Relaxed structures: Im-3m V(111) on P63/mmc Sr(0001)

1 cell of V(111) on 1 of Sr(0001), with [01-1] along [11-20]; the film is strained by +1.5% and +1.5% in the plane and −2.3% along its normal. The learned potential PET-MAD placed the film on the substrate, for up to three pairs of terminations. DFT then relaxed up to 6 Å on each side of the interface, with the rest of the substrate held and the rest of the film rigid, and the same atoms of each slab alone.

The interface (Sr4V14), relaxed in r2SCAN+rVV10:
18
Lattice="4.2755 0 0 -2.1377 3.7027 0 0 0 38.4" pbc="T T F"
Sr 0.009 2.471 7.617
Sr 2.146 1.243 11.065
Sr 0.004 2.473 14.55
Sr 2.155 1.231 18.2
V 0.015 2.466 20.408
V -2.115 3.696 21.071
V 2.157 1.229 21.72
V 0.015 2.466 22.626
V 0.01 0 23.492
V 2.135 1.242 24.334
V -0.03 2.491 25.177
V 4.236 0.028 25.933
V 2.099 1.263 26.757
V -0.036 2.499 27.616
V 4.241 0.031 28.481
V 2.108 1.265 29.399
V -0.028 2.501 29.959
V 4.246 0.035 30.728

The strained slab of Im-3m V(111) alone (V14), relaxed in r2SCAN+rVV10:
14
Lattice="4.2755 0 0 -2.1377 3.7027 0 0 0 24" pbc="T T F"
V 0.037 2.458 6.904
V -2.089 3.685 7.625
V 2.196 1.211 8.245
V 0.049 2.45 9.117
V -2.094 3.687 9.982
V 2.165 1.228 10.805
V 0.001 2.477 11.644
V 0 0.009 12.412
V 2.139 1.244 13.236
V 0.004 2.48 14.095
V 0.005 0.012 14.96
V 2.148 1.246 15.878
V 0.011 2.482 16.438
V 0.01 0.016 17.207
